Relaxed crystal structures

Ca2MnO3 (Immm), relaxed in r2SCAN+U:
{"group": "Immm", "cell": {"a": 3.304, "b": 9.869, "c": 4.712}, "sites": [["Mn", "2a", 0, 0, 0], ["Ca", "4g", 0, 0.3349, 0], ["O", "2c", 0.5, 0.5, 0], ["O", "4h", 0, 0.3418, 0.5]]}

Ca3Mn2O5 (C2/m), relaxed in r2SCAN+U:
{"group": "C2/m", "cell": {"a": 10.861, "b": 3.292, "c": 8.051, "beta": 118.94}, "sites": [["Mn", "4i", 0.2034, 0, 0.3079], ["Ca", "4i", 0.599, 0, 0.9021], ["Ca", "2c", 0, 0, 0.5], ["O", "2a", 0, 0, 0], ["O", "4i", 0.3927, 0, 0.5993], ["O", "4i", 0.796, 0, 0.2062]]}

Ca4MnO5 (Immm), relaxed in r2SCAN+U:
{"group": "Immm", "cell": {"a": 3.339, "b": 16.65, "c": 4.746}, "sites": [["Mn", "2a", 0, 0, 0], ["Ca", "4g", 0, 0.1979, 0], ["Ca", "4g", 0, 0.4028, 0], ["O", "2c", 0.5, 0.5, 0], ["O", "4h", 0, 0.2007, 0.5], ["O", "4h", 0, 0.4061, 0.5]]}

Sr4MnO5 (I4/m), relaxed in r2SCAN+U:
{"group": "I4/m", "cell": {"a": 7.911, "c": 5.079}, "sites": [["Mn", "2a", 0, 0, 0], ["Sr", "8h", 0.2048, 0.399, 0], ["O", "2b", 0, 0, 0.5], ["O", "8h", 0.2809, 0.0912, 0]]}

Ca5Mn2O7 (P-1), relaxed in r2SCAN+U:
{"group": "P-1", "cell": {"a": 5.76, "b": 5.744, "c": 5.748, "alpha": 99.81, "beta": 99.3, "gamma": 99.62}, "sites": [["Mn", "2i", 0.3621, 0.9286, 0.2171], ["Ca", "2i", 0.0763, 0.7911, 0.6468], ["Ca", "2i", 0.7855, 0.6458, 0.0701], ["Ca", "1h", 0.5, 0.5, 0.5], ["O", "1a", 0, 0, 0], ["O", "2i", 0.7051, 0.8623, 0.4349], ["O", "2i", 0.4317, 0.7274, 0.8659], ["O", "2i", 0.1465, 0.5788, 0.2849]]}

Ca5Mn2O7 (Immm), relaxed in r2SCAN+U:
{"group": "Immm", "cell": {"a": 3.311, "b": 23.123, "c": 4.733}, "sites": [["Ca", "2a", 0, 0, 0], ["Ca", "4g", 0, 0.1485, 0], ["Mn", "4g", 0, 0.284, 0], ["Ca", "4g", 0, 0.4259, 0], ["O", "2c", 0.5, 0.5, 0], ["O", "4h", 0, 0.1482, 0.5], ["O", "4h", 0, 0.2799, 0.5], ["O", "4h", 0, 0.4261, 0.5]]}

Ca5Mn2O7 (R-3m), relaxed in r2SCAN+U:
{"group": "R-3m", "cell": {"a": 3.33, "c": 56.44}, "sites": [["Ca", "3a", 0, 0, 0], ["Ca", "6c", 0, 0, 0.2838], ["Ca", "6c", 0, 0, 0.4324], ["Mn", "6c", 0, 0, 0.1453], ["O", "3b", 0, 0, 0.5], ["O", "6c", 0, 0, 0.0743], ["O", "6c", 0, 0, 0.2099], ["O", "6c", 0, 0, 0.3581]]}
